Relaxed structures from a DFT study of these cases:
- an In vacancy with added 2 H near the interface of amorphous Al2O3 on amorphous In3GaZn2O8
- an In vacancy near the interface of amorphous Al2O3 on amorphous In3GaZn2O8

They can include metastable forms and reference structures, such as a clean host or a free molecule. Learned potentials proposed many of the starting structures, and made any amorphous part.

A periodic cell (Al52Ga10H2In29O158Zn20, net moment 1 μB), relaxed in HSE06:
271
Lattice="11 0 0 0 11 0 0 0 26.1985" pbc="T T T"
O 7.533 9.461 0.246
O 0.323 10.053 0.204
In 8.243 3.515 0.389
O 5.528 7.172 0.608
In 2.576 3.748 0.66
Zn 6.925 0.22 0.81
Zn 3.589 0.339 0.772
O 9.233 5.164 1.024
Ga 5.737 5.291 1.05
O 5.985 3.188 1.141
In 3.463 7.461 1.1
O 1.31 7.702 1.138
In 9.38 9.091 1.079
O 3.865 5.217 1.417
In 0.095 6.001 1.413
Zn 0.057 2.406 1.615
O 9.184 2.255 1.706
O 3.267 9.671 1.75
O 3.299 2.031 1.921
Zn 1.33 9.712 1.948
O 1.047 3.969 2.272
O 5.857 0.129 2.436
O 9.463 7.483 2.394
O 0.868 0.789 2.577
O 8.854 10.502 2.571
Zn 8.46 5.728 2.723
In 5.356 2.127 2.783
O 6.521 5.666 2.758
O 3.921 7.261 3.15
Zn 4.134 5.173 3.423
Ga 10.321 0.084 3.503
Ga 2.351 1.533 3.484
Zn 8.876 2.715 3.535
O 0.575 6.49 3.603
O 0.246 9.436 3.623
In 4.259 9.445 3.585
O 7.165 1.963 3.956
O 9.443 4.497 4.02
Ga 10.207 7.726 4.097
O 4.742 3.51 4.186
O 6.134 8.931 4.198
In 7.251 10.702 4.157
O 3.535 0.351 4.301
In 0.658 4.426 4.317
Zn 2.317 7.095 4.286
O 10.041 1.486 4.606
In 6.419 6.906 4.595
O 2.676 5.268 4.842
O 1.783 2.583 4.887
O 8.536 7.14 4.982
O 2.937 8.693 5.216
Zn 1.179 9.485 5.377
In 6.317 2.891 5.623
O 8.83 10.181 5.568
O 6.853 5.007 5.699
O 10.836 8.101 5.871
O 6.344 0.499 5.999
In 8.962 4.999 6.045
Zn 4.32 0.512 6.074
In 3.136 3.904 6.241
O 0.11 4.86 6.288
O 5.161 6.951 6.286
In 9.148 1.058 6.468
Zn 1.194 1.589 6.522
O 4.532 2.406 6.627
O 8.128 2.962 6.755
In 8.885 8.419 6.802
O 1.237 10.658 6.851
Zn 0.384 6.589 7.056
In 3.86 8.261 7.117
Zn 5.849 5.474 7.334
O 10.622 1.954 7.514
O 9.359 6.443 7.611
O 4.322 10.271 7.628
O 2.139 2.84 7.749
O 1.774 7.781 7.865
O 7.167 8.746 7.919
In 6.426 10.772 8.014
O 4.201 4.728 8.138
Ga 0.982 9.509 8.232
O 8.355 0.552 8.371
In 4.038 2.594 8.723
O 10.214 9.22 8.783
In 7.788 2.786 8.855
O 6.855 4.853 8.944
O 5.97 1.724 8.953
In 0.384 2.993 9.085
Zn 8.683 5.609 9.226
O 4.275 7.967 9.239
O 9.466 3.847 9.684
Zn 2.38 7.509 9.828
In 6.553 8.117 9.778
O 1.841 9.691 9.85
In 3.965 10.101 9.938
O 3.319 1.105 9.982
In 9.338 0.102 10.117
In 4.929 5.292 10.156
O 6.072 10.115 10.166
Ga 10.21 8.13 10.324
O 10.923 1.333 10.381
O 1.767 3.824 10.361
O 8.615 7.221 10.356
O 0.617 7.017 10.62
Zn 1.607 0.489 10.744
O 4.647 3.317 10.74
Zn 5.97 1.647 10.949
O 8.001 1.672 10.85
O 3.237 6.191 11.081
O 6.148 6.656 11.15
Ga 2.978 2.933 11.514
O 9.897 9.574 11.513
In 9.251 2.942 11.848
In 1.287 5.387 11.782
Zn 7.943 6.383 12.052
O 3.589 9.883 12.057
O 2.104 1.549 12.33
H 5.786 7.712 12.271
O 10.848 3.998 12.427
O 8.009 4.551 12.576
O 5.399 1.265 12.716
O 2.961 4.407 12.706
Zn 5.28 10.343 12.937
O 5.734 8.362 13.017
O 10.023 1.466 13.344
Ga 9.891 9.039 13.293
O 8.583 7.718 13.382
Ga 0.859 1.471 13.634
H 4.395 7.703 13.583
In 2.425 9.313 13.57
O 0.574 8.351 13.742
Zn 4.057 5.209 14.012
O 0.836 5.697 13.969
O 3.574 7.335 14.009
Ga 5.821 2.224 14.181
O 5.67 4.079 14.154
Al 10.948 4.221 14.157
Al 7.543 4.285 14.255
O 7.642 2.498 14.494
O 1.344 10.919 14.484
In 7.072 8.44 14.624
O 6.292 10.369 14.666
O 0.951 2.919 14.765
O 9.41 9.972 14.826
O 9.43 4.524 15.013
Al 0.668 7.068 14.967
In 9.088 1.137 15.206
O 7.285 5.748 15.374
O 2.998 9.295 15.633
O 5.211 1.605 15.869
O 10.134 7.261 15.853
Al 3.62 7.598 15.935
O 4.043 5.74 15.98
Al 8.96 5.937 16.002
O 5.586 7.658 16.007
Al 6.095 0.074 16.242
O 1.901 6.831 16.166
Al 1.787 10.494 16.184
Al 9.724 8.986 16.296
O 2.939 3.484 16.422
Al 5.766 5.832 16.438
Al 1.228 2.644 16.54
O 8.042 8.509 16.631
O 10.358 2.063 16.679
Al 2.381 5.153 16.702
O 7.767 0.43 16.757
O 2.003 1.091 16.853
O 0.273 9.693 16.907
Al 4.502 2.866 16.951
O 0.588 4.316 17.072
O 5.739 4.153 17.23
Al 9.775 3.561 17.432
O 5.457 9.865 17.384
Al 6.513 8.29 17.505
O 8.871 5.135 17.563
O 8.036 2.871 17.87
O 3.799 7.765 17.877
O 6.612 6.399 17.988
Al 7.25 4.429 18.145
O 2.575 10.24 18.197
Al 7.889 1.208 18.338
O 4.205 1.98 18.431
Al 4.072 9.414 18.368
O 2.501 5.321 18.458
Al 0.814 9.619 18.646
Al 2.525 1.109 18.681
O 1.406 2.558 18.778
Al 2.667 6.967 18.971
Al 1.065 4.373 19.071
O 6.459 0.598 19.185
O 10.191 3.488 19.218
O 1.291 8.006 19.165
O 9.315 0.871 19.343
O 6.776 8.552 19.255
O 10.124 9.097 19.256
Al 10.874 1.84 19.534
O 0.004 5.761 19.461
O 0.769 0.196 19.552
Al 7.179 6.819 19.703
O 7.471 4.751 19.893
Al 10.63 7.45 19.913
Al 5.052 1.548 19.963
Al 9.404 5.051 19.968
O 8.889 6.822 20.041
O 4.501 9.378 20.151
Al 6.351 10.011 20.303
Al 9.458 10.354 20.256
O 3.324 0.887 20.389
O 3.4 6.794 20.559
O 1.81 4.314 20.897
O 5.898 6.41 20.885
O 5.872 2.854 20.966
O 7.95 10.22 21.068
O 0.429 1.897 21.268
Al 6.1 4.654 21.333
Al 4.794 7.786 21.308
O 5.537 0.389 21.393
Al 0.932 0.186 21.452
Al 3.764 10.505 21.482
O 9.8 4.648 21.644
Al 2.906 5.503 21.645
O 0.118 7.441 21.625
O 2.057 9.829 21.555
O 10.389 10.405 21.73
O 6.134 8.816 21.966
Al 1.34 3.102 22.085
O 4.323 4.585 22.221
Al 6.471 1.705 22.3
Al 1.667 8.158 22.394
Al 0.072 5.765 22.525
O 3.588 8.272 22.591
O 8.13 2.302 22.694
Al 7.525 9.591 22.656
O 7.143 4.859 22.841
O 1.846 6.306 22.801
O 2.724 2.416 23.014
Al 8.784 4.103 22.987
O 0.603 4.047 23.33
O 3.947 10.923 23.292
O 0.98 0.411 23.433
Al 10.418 10 23.427
Al 4.105 3.4 23.521
O 8.941 8.907 23.466
O 7 0.092 23.566
O 5.548 2.386 23.69
O 9.778 5.896 23.767
Al 2.611 0.856 23.878
O 0.705 8.803 23.861
O 4.965 6.443 24.088
Al 6.508 5.767 24.243
Al 4.099 7.908 24.219
Al 8.5 1.494 24.254
Al 5.378 10.808 24.34
Al 9.203 7.388 24.414
O 9.795 0.317 24.558
O 9.313 3.359 24.602
O 7.508 7.124 24.834
O 5.342 9.104 24.809
Al 0.05 3.82 24.964
O 3.982 3.381 25.304
Al 0.497 0.586 25.353
O 2.776 8.046 25.352
O 2.316 0.602 25.552
O 7.43 1.786 25.649
Al 5.657 2.573 25.596
O 6.571 4.627 25.593
Al 0.974 8.4 25.624
O 5.161 0.754 25.829
O 10.214 7.776 25.794
Al 6.5 8.214 25.816
O 0.416 2.301 25.852
O 1 4.91 25.975
